Relaxed structures from a DFT study of the bcc W(110) / Ir2Si-terminated MnP-type IrSi(101) junction

They can include metastable forms and reference structures, such as a clean host or a free molecule. Learned potentials proposed many of the starting structures, and made any amorphous part.

The stack (Ir48Si48W75), relaxed in r2SCAN under constraints:
171
Lattice="8.3005 0 0 0.4574 12.9756 0 0 0 36" pbc="T T F"
W 0.876 1.298 6.5
W 3.643 1.298 6.5
W 6.409 1.298 6.5
W 2.627 3.893 6.5
W 5.394 3.893 6.5
W 8.161 3.893 6.5
W 1.612 6.488 6.5
W 4.379 6.488 6.5
W 7.146 6.488 6.5
W 0.597 9.083 6.5
W 3.364 9.083 6.5
W 6.131 9.083 6.5
W 2.348 11.678 6.5
W 5.115 11.678 6.5
W 7.882 11.678 6.5
W 0 0 8.73
W 2.767 0 8.73
W 5.534 0 8.73
W 1.752 2.595 8.73
W 4.518 2.595 8.73
W 7.285 2.595 8.73
W 0.736 5.19 8.73
W 3.503 5.19 8.73
W 6.27 5.19 8.73
W 2.488 7.785 8.73
W 5.255 7.785 8.73
W 8.022 7.785 8.73
W 1.473 10.38 8.73
W 4.239 10.38 8.73
W 7.006 10.38 8.73
W 0.882 1.298 10.968
W 3.643 1.297 10.969
W 6.42 1.295 10.967
W 2.634 3.885 10.977
W 5.406 3.888 10.963
W 8.168 3.893 10.961
W 1.618 6.488 10.959
W 4.374 6.488 10.964
W 7.145 6.489 10.968
W 0.598 9.08 10.962
W 3.36 9.082 10.969
W 6.12 9.085 10.956
W 2.347 11.684 10.976
W 5.109 11.681 10.953
W 7.891 11.68 10.965
W 7 10.389 13.13
W 2.759 0.009 13.214
W 5.54 0.008 13.164
W 1.776 2.59 13.226
W 4.546 2.574 13.202
W 7.306 2.578 13.197
W 0.731 5.181 13.177
W 3.526 5.174 13.176
W 6.252 5.215 13.196
W 2.47 7.782 13.216
W 5.237 7.793 13.217
W 8.009 7.769 13.167
W 1.473 10.383 13.217
W 4.194 10.376 13.195
W 0.478 12.97 13.231
W 8.117 3.912 15.342
W 6.137 9.177 15.313
W 5.105 11.701 15.315
W 6.491 1.265 15.382
W 2.707 3.9 15.392
W 5.451 3.933 15.369
W 1.638 6.365 15.352
W 0.537 9.035 15.352
W 7.838 11.596 15.365
W 0.983 1.335 15.544
W 3.692 1.299 15.472
W 4.307 6.519 15.452
W 3.302 9.071 15.513
W 2.297 11.744 15.495
W 7.106 6.578 15.569
Ir 5.104 2.36 17.544
Ir 1.134 3.794 17.549
Ir 5.217 8.186 17.453
Ir 4.11 10.8 17.508
Si 6.09 12.645 17.473
Ir 8.584 12.842 17.473
Si 7.553 2.247 17.631
Ir 5.298 5.368 17.601
Ir 1.163 7.417 17.607
Si 7.546 8.813 17.717
Ir 1.228 10.231 17.65
Si 7.782 5.548 17.819
Si 2.759 2.178 18.03
Si 2.853 5.467 18.019
Si 2.499 12.333 18.262
Si 3.04 8.697 18.492
Si 4.68 0.916 19.423
Si 4.746 3.913 19.374
Si 4.844 6.965 19.415
Si 5.411 10.518 19.416
Si 0.056 0.747 19.771
Si 8.421 3.858 19.798
Si 8.423 10.426 19.809
Si 8.48 7.096 19.866
Ir 6.893 12.339 19.926
Ir 2.393 0.885 20.034
Ir 6.638 8.572 20.019
Ir 2.713 10.535 20.005
Ir 6.575 2.366 20.059
Ir 2.482 3.868 20.089
Ir 6.698 5.465 20.061
Ir 2.543 6.9 20.059
Ir 0.72 8.852 21.677
Ir 4.961 10.453 21.74
Ir 0.816 12.034 21.718
Ir 4.599 0.682 21.799
Ir 0.494 2.271 21.764
Ir 4.726 3.91 21.791
Ir 0.596 5.519 21.781
Ir 4.787 7.081 21.788
Si 3.148 8.822 21.881
Si 3.243 12.074 21.942
Si 2.919 2.356 22.021
Si 2.998 5.51 22.003
Si 6.486 2.302 22.517
Si 6.6 5.53 22.52
Si 6.663 8.772 22.472
Si 6.814 12.046 22.473
Si 8.322 0.692 23.474
Si 8.436 3.936 23.474
Si 8.55 7.18 23.474
Si 8.665 10.424 23.474
Si 3.58 0.662 23.995
Si 3.694 3.905 23.995
Si 3.808 7.149 23.995
Si 3.923 10.393 23.995
Ir 5.994 0.684 24.216
Ir 1.89 2.321 24.209
Ir 6.109 3.928 24.216
Ir 2.004 5.564 24.209
Ir 6.223 7.172 24.216
Ir 2.119 8.808 24.209
Ir 6.337 10.416 24.216
Ir 2.233 12.052 24.209
Ir 8.232 0.684 25.928
Ir 4.128 2.32 25.921
Ir 8.347 3.928 25.928
Ir 4.242 5.564 25.921
Ir 8.461 7.172 25.928
Ir 4.357 8.808 25.921
Ir 8.576 10.416 25.928
Ir 4.471 12.052 25.921
Si 6.543 2.343 26.142
Si 6.657 5.587 26.142
Si 6.772 8.831 26.142
Si 6.886 12.075 26.142
Si 1.801 2.312 26.663
Si 1.915 5.556 26.663
Si 2.03 8.8 26.663
Si 2.144 12.044 26.663
Si 3.66 0.711 27.649
Si 3.775 3.955 27.649
Si 3.889 7.199 27.649
Si 4.003 10.442 27.649
Si 7.219 0.68 28.17
Si 7.333 3.924 28.17
Si 7.448 7.168 28.17
Si 7.562 10.412 28.17
Ir 1.333 0.703 28.391
Ir 5.529 2.339 28.384
Ir 1.448 3.947 28.391
Ir 5.644 5.583 28.384
Ir 1.562 7.191 28.391
Ir 5.758 8.827 28.384
Ir 1.676 10.435 28.391
Ir 5.872 12.071 28.384

The stack (Ir48Si48W75), relaxed in r2SCAN under constraints:
171
Lattice="8.3005 0 0 0.4574 12.9756 0 0 0 36" pbc="T T F"
W 0.876 1.298 6.5
W 3.643 1.298 6.5
W 6.409 1.298 6.5
W 2.627 3.893 6.5
W 5.394 3.893 6.5
W 8.161 3.893 6.5
W 1.612 6.488 6.5
W 4.379 6.488 6.5
W 7.146 6.488 6.5
W 0.597 9.083 6.5
W 3.364 9.083 6.5
W 6.131 9.083 6.5
W 2.348 11.678 6.5
W 5.115 11.678 6.5
W 7.882 11.678 6.5
W 0 0 8.73
W 2.767 0 8.73
W 5.534 0 8.73
W 1.752 2.595 8.73
W 4.518 2.595 8.73
W 7.285 2.595 8.73
W 0.736 5.19 8.73
W 3.503 5.19 8.73
W 6.27 5.19 8.73
W 2.488 7.785 8.73
W 5.255 7.785 8.73
W 8.022 7.785 8.73
W 1.473 10.38 8.73
W 4.239 10.38 8.73
W 7.006 10.38 8.73
W 0.876 1.298 10.965
W 3.64 1.3 10.969
W 6.409 1.298 10.961
W 2.627 3.896 10.968
W 5.403 3.895 10.956
W 8.162 3.898 10.966
W 1.613 6.488 10.954
W 4.389 6.486 10.964
W 7.153 6.491 10.972
W 0.597 9.087 10.962
W 3.367 9.088 10.968
W 6.133 9.091 10.964
W 2.349 11.678 10.963
W 5.112 11.682 10.963
W 7.881 11.679 10.978
W 2.743 0.017 13.185
W 5.54 0.006 13.188
W 1.735 2.626 13.221
W 4.503 2.589 13.176
W 7.307 2.595 13.165
W 0.739 5.195 13.221
W 3.514 5.178 13.162
W 6.288 5.191 13.224
W 2.503 7.797 13.151
W 5.281 7.782 13.195
W 8.006 7.777 13.179
W 1.457 10.378 13.214
W 4.243 10.375 13.196
W 6.996 10.395 13.22
W 0.469 12.949 13.202
W 6.454 1.325 15.313
W 5.425 3.804 15.327
W 4.4 6.46 15.345
W 1.685 6.579 15.309
W 0.829 1.29 15.393
W 3.571 1.348 15.412
W 0.547 9.026 15.357
W 3.391 9.039 15.397
W 6.16 9.147 15.448
W 2.372 11.651 15.4
W 5.08 11.749 15.361
W 8.137 3.925 15.499
W 2.645 3.961 15.492
W 7.185 6.494 15.55
W 7.898 11.676 15.637
Ir 0.961 5.704 17.532
Ir 5.292 7.659 17.546
Ir 1.509 9.849 17.522
Ir 5.205 1.087 17.582
Ir 1.137 2.777 17.563
Ir 5.272 4.856 17.597
Ir 1.452 12.716 17.63
Si 3.308 6.196 17.706
Ir 5.757 11.097 17.697
Si 3.797 12.589 17.704
Si 3.656 2.934 17.765
Si 7.398 9.389 17.932
Si 3.883 9.547 17.913
Si 6.898 2.865 17.972
Si 7.481 12.648 18.305
Si 7.124 6.17 18.473
Si 0.944 7.849 19.073
Si 0.6 1.334 19.386
Si 0.653 4.356 19.402
Si 0.962 11.105 19.438
Si 4.201 1.247 19.84
Si 4.264 4.542 19.841
Si 4.38 7.769 19.819
Ir 6.904 8.042 19.898
Si 4.577 11.056 19.889
Ir 2.526 2.9 20.042
Ir 2.504 6.139 20.007
Ir 6.596 1.291 20.08
Ir 6.656 4.337 20.056
Ir 2.754 9.493 20.065
Ir 2.829 12.693 20.094
Ir 6.983 11.092 20.189
Ir 4.872 6.226 21.69
Ir 0.766 7.841 21.708
Ir 0.545 1.327 21.794
Ir 4.718 2.927 21.77
Ir 0.635 4.483 21.775
Ir 4.982 9.363 21.751
Ir 0.919 11.022 21.824
Ir 5.073 12.69 21.789
Si 7.291 6.22 21.876
Si 7.121 2.928 22.001
Si 7.384 9.452 21.976
Si 7.511 12.696 21.987
Si 2.431 2.928 22.515
Si 2.482 6.185 22.47
Si 2.658 9.412 22.506
Si 2.763 12.664 22.523
Si 4.274 1.329 23.481
Si 4.389 4.573 23.481
Si 4.503 7.816 23.481
Si 4.617 11.06 23.481
Si 7.833 1.298 24.003
Si 7.947 4.542 24.003
Si 8.062 7.786 24.003
Si 8.176 11.03 24.003
Ir 1.947 1.321 24.224
Ir 6.143 2.957 24.217
Ir 2.062 4.565 24.224
Ir 6.258 6.201 24.217
Ir 2.176 7.809 24.224
Ir 6.372 9.445 24.217
Ir 2.29 11.052 24.224
Ir 6.486 12.689 24.217
Ir 4.185 1.321 25.936
Ir 8.381 2.957 25.929
Ir 4.3 4.564 25.936
Ir 8.496 6.201 25.929
Ir 4.414 7.808 25.936
Ir 8.61 9.445 25.929
Ir 4.528 11.052 25.936
Ir 8.725 12.688 25.929
Si 2.496 2.98 26.15
Si 2.61 6.223 26.15
Si 2.724 9.467 26.15
Si 2.839 12.711 26.15
Si 6.054 2.949 26.671
Si 6.169 6.193 26.671
Si 6.283 9.437 26.671
Si 6.397 12.681 26.671
Si 7.914 1.347 27.656
Si 8.028 4.591 27.656
Si 8.143 7.835 27.656
Si 8.257 11.079 27.656
Si 3.172 1.317 28.178
Si 3.286 4.56 28.178
Si 3.401 7.804 28.178
Si 3.515 11.048 28.178
Ir 5.587 1.339 28.399
Ir 1.482 2.976 28.392
Ir 5.701 4.583 28.399
Ir 1.597 6.219 28.392
Ir 5.815 7.827 28.399
Ir 1.711 9.463 28.392
Ir 5.93 11.071 28.399
Ir 1.825 12.707 28.392

The stack (Ir48Si48W75), relaxed in r2SCAN under constraints:
171
Lattice="8.3005 0 0 0.4574 12.9756 0 0 0 36" pbc="T T F"
W 0.876 1.298 6.5
W 3.643 1.298 6.5
W 6.409 1.298 6.5
W 2.627 3.893 6.5
W 5.394 3.893 6.5
W 8.161 3.893 6.5
W 1.612 6.488 6.5
W 4.379 6.488 6.5
W 7.146 6.488 6.5
W 0.597 9.083 6.5
W 3.364 9.083 6.5
W 6.131 9.083 6.5
W 2.348 11.678 6.5
W 5.115 11.678 6.5
W 7.882 11.678 6.5
W 0 0 8.73
W 2.767 0 8.73
W 5.534 0 8.73
W 1.752 2.595 8.73
W 4.518 2.595 8.73
W 7.285 2.595 8.73
W 0.736 5.19 8.73
W 3.503 5.19 8.73
W 6.27 5.19 8.73
W 2.488 7.785 8.73
W 5.255 7.785 8.73
W 8.022 7.785 8.73
W 1.473 10.38 8.73
W 4.239 10.38 8.73
W 7.006 10.38 8.73
W 0.877 1.295 10.967
W 3.642 1.292 10.966
W 6.4 1.296 10.956
W 2.627 3.893 10.964
W 5.395 3.892 10.961
W 8.164 3.891 10.969
W 1.611 6.489 10.962
W 4.38 6.488 10.978
W 7.149 6.484 10.962
W 0.594 9.078 10.967
W 3.364 9.08 10.962
W 6.129 9.075 10.964
W 2.347 11.678 10.953
W 5.109 11.676 10.972
W 7.872 11.68 10.964
W 5.516 0.001 13.224
W 8.29 0.013 13.161
W 1.768 2.565 13.22
W 4.497 2.597 13.165
W 7.3 2.602 13.175
W 0.76 5.175 13.185
W 3.492 5.218 13.201
W 6.264 5.185 13.187
W 2.504 7.788 13.214
W 5.265 7.772 13.219
W 8.018 7.792 13.196
W 1.458 10.37 13.151
W 4.255 10.39 13.179
W 6.98 10.385 13.194
W 3.222 12.972 13.22
W 6.379 1.388 15.328
W 5.349 3.867 15.312
W 2.276 11.589 15.308
W 7.862 11.706 15.344
W 8.232 3.844 15.409
W 2.674 3.902 15.392
W 7.181 6.418 15.36
W 1.589 6.516 15.4
W 6.101 9.02 15.447
W 0.57 9.128 15.397
W 3.413 9.142 15.356
W 0.859 1.229 15.492
W 3.667 1.267 15.497
W 4.363 6.492 15.636
W 5.078 11.673 15.55
Ir 2.455 8.317 17.522
Ir 6.973 10.506 17.546
Ir 3.002 12.462 17.531
Ir 6.537 0.333 17.596
Ir 2.37 2.413 17.562
Ir 6.602 4.102 17.58
Ir 2.512 5.451 17.628
Si 8.466 5.575 17.701
Ir 6.508 7.07 17.695
Si 0.657 11.968 17.706
Si 8.151 2.256 17.763
Si 8.383 8.619 17.914
Si 4.866 8.775 17.935
Si 4.909 2.324 17.971
Si 4.784 5.518 18.303
Si 5.141 11.995 18.472
Si 3.019 10.317 19.074
Si 2.855 0.834 19.401
Si 2.908 3.855 19.385
Si 3.003 7.059 19.437
Si 7.544 0.648 19.839
Si 7.605 3.941 19.837
Si 7.887 10.396 19.819
Si 7.688 7.106 19.887
Ir 5.362 10.124 19.898
Ir 0.982 2.291 20.041
Ir 1.462 12.03 20.006
Ir 5.152 0.853 20.054
Ir 5.211 3.898 20.078
Ir 1.135 5.468 20.092
Ir 1.21 8.668 20.065
Ir 5.282 7.072 20.187
Ir 3.198 10.322 21.706
Ir 7.395 11.938 21.689
Ir 2.874 0.704 21.773
Ir 7.09 2.261 21.769
Ir 2.963 3.862 21.793
Ir 7.192 5.472 21.788
Ir 3.046 7.141 21.823
Ir 7.283 8.799 21.75
Si 4.975 11.943 21.874
Si 4.687 2.26 21.999
Si 4.755 5.468 21.986
Si 4.882 8.711 21.975
Si 1.078 2.259 22.514
Si 1.203 5.498 22.521
Si 1.307 8.75 22.506
Si 1.484 11.978 22.469
Si 7.421 0.613 23.48
Si 7.535 3.857 23.48
Si 7.649 7.101 23.48
Si 7.764 10.345 23.48
Si 3.862 0.644 24.001
Si 3.976 3.888 24.001
Si 4.091 7.132 24.001
Si 4.205 10.376 24.001
Ir 1.447 0.621 24.222
Ir 5.666 2.229 24.215
Ir 1.562 3.865 24.222
Ir 5.78 5.473 24.215
Ir 1.676 7.109 24.222
Ir 5.895 8.717 24.215
Ir 1.79 10.353 24.222
Ir 6.009 11.961 24.215
Ir 7.51 0.622 25.934
Ir 3.428 2.229 25.927
Ir 7.624 3.865 25.934
Ir 3.542 5.473 25.927
Ir 7.738 7.109 25.934
Ir 3.657 8.717 25.927
Ir 7.853 10.353 25.934
Ir 3.771 11.961 25.927
Si 1.013 2.206 26.148
Si 1.128 5.45 26.148
Si 1.242 8.694 26.148
Si 1.356 11.938 26.148
Si 5.755 2.237 26.669
Si 5.869 5.481 26.669
Si 5.984 8.725 26.669
Si 6.098 11.969 26.669
Si 3.781 0.595 27.655
Si 3.896 3.839 27.655
Si 4.01 7.083 27.655
Si 4.124 10.327 27.655
Si 0.223 0.626 28.176
Si 0.337 3.87 28.176
Si 0.451 7.113 28.176
Si 0.566 10.357 28.176
Ir 6.108 0.603 28.397
Ir 2.027 2.211 28.39
Ir 6.223 3.847 28.397
Ir 2.141 5.454 28.39
Ir 6.337 7.091 28.397
Ir 2.255 8.698 28.39
Ir 6.452 10.335 28.397
Ir 2.37 11.942 28.39

The stack (Ir49Si49W75), relaxed in r2SCAN under constraints:
173
Lattice="8.3005 0 0 0.4574 12.9756 0 0 0 36" pbc="T T F"
W 0.876 1.298 6.5
W 3.643 1.298 6.5
W 6.409 1.298 6.5
W 2.627 3.893 6.5
W 5.394 3.893 6.5
W 8.161 3.893 6.5
W 1.612 6.488 6.5
W 4.379 6.488 6.5
W 7.146 6.488 6.5
W 0.597 9.083 6.5
W 3.364 9.083 6.5
W 6.131 9.083 6.5
W 2.348 11.678 6.5
W 5.115 11.678 6.5
W 7.882 11.678 6.5
W 0 0 8.73
W 2.767 0 8.73
W 5.534 0 8.73
W 1.752 2.595 8.73
W 4.518 2.595 8.73
W 7.285 2.595 8.73
W 0.736 5.19 8.73
W 3.503 5.19 8.73
W 6.27 5.19 8.73
W 2.488 7.785 8.73
W 5.255 7.785 8.73
W 8.022 7.785 8.73
W 1.473 10.38 8.73
W 4.239 10.38 8.73
W 7.006 10.38 8.73
W 0.871 1.302 10.977
W 3.639 1.299 10.96
W 6.411 1.298 10.972
W 2.632 3.89 10.96
W 5.407 3.892 10.958
W 8.166 3.893 10.973
W 1.615 6.487 10.972
W 4.391 6.487 10.96
W 7.154 6.491 10.954
W 0.596 9.082 10.955
W 3.359 9.087 10.964
W 6.127 9.085 10.97
W 2.341 11.677 10.967
W 5.102 11.681 10.964
W 7.878 11.676 10.968
W 2.729 0.005 13.207
W 8.281 0 13.211
W 1.744 2.609 13.197
W 4.529 2.593 13.184
W 7.308 2.589 13.241
W 0.762 5.2 13.21
W 3.536 5.204 13.166
W 6.298 5.188 13.175
W 2.506 7.766 13.181
W 5.241 7.814 13.201
W 8.017 7.784 13.192
W 1.453 10.368 13.192
W 4.225 10.37 13.201
W 6.982 10.358 13.182
W 5.984 12.973 13.162
W 3.63 1.33 15.349
W 5.498 3.902 15.339
W 7.112 6.503 15.324
W 6.394 1.201 15.428
W 2.678 3.962 15.352
W 4.43 6.513 15.396
W 0.605 8.985 15.372
W 3.301 9.108 15.432
W 2.274 11.64 15.379
W 7.817 11.579 15.388
W 5.116 11.717 15.354
W 0.812 1.358 15.468
W 8.278 3.95 15.53
W 1.684 6.494 15.459
W 6.081 9.138 15.642
Si 2.357 0.182 17.296
Si 4.781 2.569 17.344
Ir 7.223 2.546 17.515
Ir 3.967 10.673 17.508
Ir 2.283 2.714 17.611
Ir 4.005 4.947 17.589
Si 6.467 4.868 17.672
Ir 8.278 6.52 17.653
Ir 4.061 7.887 17.665
Ir 8.565 12.646 17.672
Ir 4.658 0.243 17.785
Ir 8.18 9.657 17.753
Si 6.407 11.193 17.761
Si 6.429 8.012 18.017
Si 1.62 4.952 18.26
Si 1.75 8.015 18.306
Si 1.815 10.968 18.46
Si 0.698 1.536 18.895
Si 3.571 6.361 19.502
Si 3.535 3.21 19.605
Si 3.767 9.528 19.571
Si 3.331 0.023 19.704
Si 7.083 3.151 19.926
Si 7.197 6.296 19.937
Si 7.373 12.87 19.976
Si 7.125 9.571 20.067
Ir 5.534 11.386 20.121
Ir 1.152 3.441 20.203
Ir 5.357 4.75 20.204
Ir 1.276 6.444 20.22
Ir 5.419 7.83 20.234
Ir 1.481 12.598 20.235
Ir 5.236 1.633 20.259
Ir 1.316 9.461 20.254
Ir 7.527 1.539 21.903
Ir 7.575 4.752 21.927
Ir 7.663 7.943 21.94
Ir 3.631 9.579 21.939
Ir 7.771 11.229 21.911
Ir 3.394 3.222 21.977
Ir 3.49 6.376 21.957
Ir 3.677 12.729 21.999
Si 1.635 1.559 22.13
Si 1.681 4.833 22.191
Si 1.789 8.001 22.18
Si 1.88 11.168 22.195
Si 5.121 1.511 22.663
Si 5.272 4.763 22.679
Si 5.373 7.974 22.697
Si 5.491 11.219 22.663
Si 7.107 3.139 23.661
Si 7.221 6.383 23.661
Si 7.335 9.627 23.661
Si 7.45 12.871 23.661
Si 2.365 3.108 24.182
Si 2.479 6.352 24.182
Si 2.593 9.596 24.182
Si 2.708 12.84 24.182
Ir 0.561 1.524 24.397
Ir 4.779 3.131 24.403
Ir 0.675 4.767 24.397
Ir 4.894 6.375 24.403
Ir 0.789 8.011 24.397
Ir 5.008 9.619 24.403
Ir 0.904 11.255 24.397
Ir 5.123 12.863 24.403
Ir 2.799 1.523 26.109
Ir 7.018 3.131 26.115
Ir 2.913 4.767 26.109
Ir 7.132 6.375 26.115
Ir 3.028 8.011 26.109
Ir 7.246 9.619 26.115
Ir 3.142 11.255 26.109
Ir 7.361 12.863 26.115
Si 5.214 1.546 26.33
Si 5.328 4.79 26.33
Si 5.442 8.034 26.33
Si 5.557 11.278 26.33
Si 0.472 1.515 26.851
Si 0.586 4.759 26.851
Si 0.7 8.003 26.851
Si 0.815 11.247 26.851
Si 2.446 3.158 27.836
Si 2.56 6.402 27.836
Si 2.674 9.646 27.836
Si 2.789 12.889 27.836
Si 6.004 3.127 28.357
Si 6.118 6.371 28.357
Si 6.233 9.615 28.357
Si 6.347 12.859 28.357
Ir 4.2 1.542 28.572
Ir 0.118 3.15 28.578
Ir 4.315 4.786 28.572
Ir 0.233 6.394 28.578
Ir 4.429 8.03 28.572
Ir 0.347 9.638 28.578
Ir 4.543 11.274 28.572
Ir 0.461 12.881 28.578

The stack (Ir48Si48W75), relaxed in r2SCAN under constraints:
171
Lattice="8.3005 0 0 0.4574 12.9756 0 0 0 36" pbc="T T F"
W 0.876 1.298 6.5
W 3.643 1.298 6.5
W 6.409 1.298 6.5
W 2.627 3.893 6.5
W 5.394 3.893 6.5
W 8.161 3.893 6.5
W 1.612 6.488 6.5
W 4.379 6.488 6.5
W 7.146 6.488 6.5
W 0.597 9.083 6.5
W 3.364 9.083 6.5
W 6.131 9.083 6.5
W 2.348 11.678 6.5
W 5.115 11.678 6.5
W 7.882 11.678 6.5
W 0 0 8.73
W 2.767 0 8.73
W 5.534 0 8.73
W 1.752 2.595 8.73
W 4.518 2.595 8.73
W 7.285 2.595 8.73
W 0.736 5.19 8.73
W 3.503 5.19 8.73
W 6.27 5.19 8.73
W 2.488 7.785 8.73
W 5.255 7.785 8.73
W 8.022 7.785 8.73
W 1.473 10.38 8.73
W 4.239 10.38 8.73
W 7.006 10.38 8.73
W 0.876 1.297 10.96
W 3.633 1.303 10.964
W 6.407 1.303 10.976
W 2.62 3.887 10.974
W 5.385 3.896 10.963
W 8.156 3.887 10.964
W 1.605 6.487 10.965
W 4.378 6.488 10.955
W 7.141 6.485 10.972
W 0.594 9.085 10.96
W 3.372 9.079 10.957
W 6.136 9.081 10.976
W 2.357 11.674 10.968
W 5.129 11.675 10.959
W 7.884 11.675 10.96
W 2.477 7.792 13.149
W 0.004 0 13.174
W 5.52 0.023 13.185
W 1.731 2.605 13.206
W 4.513 2.597 13.226
W 7.261 2.584 13.203
W 0.694 5.198 13.201
W 3.468 5.189 13.177
W 6.263 5.205 13.189
W 5.289 7.774 13.197
W 8.034 7.768 13.228
W 1.488 10.391 13.177
W 4.258 10.366 13.209
W 7.03 10.364 13.199
W 3.257 12.953 13.181
W 0.907 1.22 15.332
W 4.307 6.489 15.319
W 3.414 9.034 15.332
W 7.894 11.754 15.334
W 3.603 1.298 15.371
W 8.058 3.823 15.394
W 2.577 3.925 15.429
W 5.371 3.964 15.39
W 1.571 6.493 15.393
W 0.671 9.162 15.377
W 5.206 11.67 15.357
W 6.198 9.035 15.462
W 2.421 11.648 15.533
W 6.365 1.273 15.642
W 7.078 6.458 15.583
Ir 4.44 2.817 17.493
Ir 4.693 10.038 17.484
Ir 4.272 0.002 17.573
Ir 0.643 4.997 17.589
Ir 0.568 7.928 17.637
Ir 0.539 11.039 17.624
Ir 0.192 1.97 17.68
Si 2.223 12.97 17.744
Si 6.721 3.491 17.758
Ir 4.929 6.439 17.77
Si 2.51 6.479 17.785
Si 2.376 9.602 17.756
Si 2.173 3.2 17.917
Si 6.95 0.042 17.998
Si 6.979 9.721 18.199
Si 7.13 6.439 18.569
Si 4.943 4.628 19.273
Si 5.123 8.208 19.277
Si 4.961 1.449 19.377
Si 5.226 11.399 19.366
Si 1.61 11.331 19.831
Si 1.269 1.602 19.855
Ir 7.326 4.499 19.922
Si 1.558 4.833 19.892
Si 1.602 8.099 19.897
Ir 3.383 9.771 20.032
Ir 7.515 11.396 20.033
Ir 3.392 12.898 20.029
Ir 3.177 3.051 20.086
Ir 3.324 6.484 20.081
Ir 7.462 8.28 20.062
Ir 7.199 1.461 20.153
Ir 5.11 4.732 21.725
Ir 0.97 6.393 21.719
Ir 4.948 1.515 21.802
Ir 0.9 3.207 21.752
Ir 5.221 8.15 21.751
Ir 1.13 9.712 21.754
Ir 5.304 11.356 21.781
Ir 1.246 12.879 21.784
Si 6.853 6.392 21.865
Si 6.784 3.103 21.962
Si 7.01 9.711 21.996
Si 7.144 12.885 21.986
Si 3.218 3.176 22.52
Si 3.381 6.433 22.49
Si 3.441 9.686 22.501
Si 3.536 12.923 22.51
Si 1.245 1.547 23.477
Si 1.359 4.791 23.477
Si 1.474 8.034 23.477
Si 1.588 11.278 23.477
Si 5.987 1.577 23.998
Si 6.101 4.821 23.998
Si 6.216 8.065 23.998
Si 6.33 11.309 23.998
Ir 3.572 1.555 24.219
Ir 7.791 3.162 24.213
Ir 3.687 4.798 24.219
Ir 7.905 6.406 24.213
Ir 3.801 8.042 24.219
Ir 8.02 9.65 24.213
Ir 3.915 11.286 24.219
Ir 8.134 12.894 24.213
Ir 1.334 1.555 25.932
Ir 5.553 3.162 25.925
Ir 1.449 4.799 25.932
Ir 5.667 6.406 25.925
Ir 1.563 8.043 25.932
Ir 5.782 9.65 25.925
Ir 1.677 11.286 25.932
Ir 5.896 12.894 25.925
Si 3.138 3.14 26.146
Si 3.252 6.384 26.146
Si 3.367 9.627 26.146
Si 3.481 12.871 26.146
Si 7.88 3.17 26.667
Si 7.994 6.414 26.667
Si 8.109 9.658 26.667
Si 8.223 12.902 26.667
Si 5.906 1.528 27.652
Si 6.021 4.772 27.652
Si 6.135 8.016 27.652
Si 6.249 11.26 27.652
Si 2.348 1.559 28.173
Si 2.462 4.803 28.173
Si 2.576 8.047 28.173
Si 2.691 11.29 28.173
Ir 8.233 1.536 28.395
Ir 4.152 3.144 28.388
Ir 8.348 4.78 28.395
Ir 4.266 6.388 28.388
Ir 8.462 8.024 28.395
Ir 4.38 9.631 28.388
Ir 8.576 11.268 28.395
Ir 4.495 12.875 28.388
